Relaxed structures from a DFT study of gaseous Al(OAc); name: (acetato)aluminium

They can include metastable forms and fragments. An ion may have rearranged or come apart. Learned potentials proposed many of the starting structures.

The neutral form of Al(OAc) (1 Al, 2 C, 3 H and 2 O atoms, singlet), relaxed in ωB97X-D3(BJ):
8
pbc="F F F"
Al 0.307 -2.48 -1.204
O -0.438 -1.437 0.339
C 0.065 -0.384 -0.167
C -0.116 0.957 0.469
O 0.71 -0.52 -1.256
H -0.317 0.848 1.533
H -0.975 1.44 -0.005
H 0.763 1.576 0.291

The cation of Al(OAc) (1 Al, 2 C, 3 H and 2 O atoms, charge +1, doublet), relaxed in ωB97X-D3(BJ):
8
pbc="F F F"
Al 0.26 -2.331 -1.137
O -0.445 -1.469 0.315
C 0.06 -0.38 -0.167
C -0.098 0.939 0.468
O 0.698 -0.56 -1.278
H -0.309 0.826 1.53
H -0.954 1.427 -0.013
H 0.786 1.549 0.282
